Relaxed crystal structures

Ba2ScInO5 (Ima2), relaxed in r2SCAN:
{"group": "Ima2", "cell": {"a": 16.648, "b": 6.026, "c": 5.93}, "sites": [["Ba", "8c", 0.1078, 0.0113, 0], ["Sc", "4a", 0, 0, 0.4967], ["In", "4b", 0.25, 0.5604, 0.0265], ["O", "4b", 0.25, 0.6294, 0.3713], ["O", "8c", 0.006, 0.7467, 0.2487], ["O", "8c", 0.1339, 0.0423, 0.4811]]}
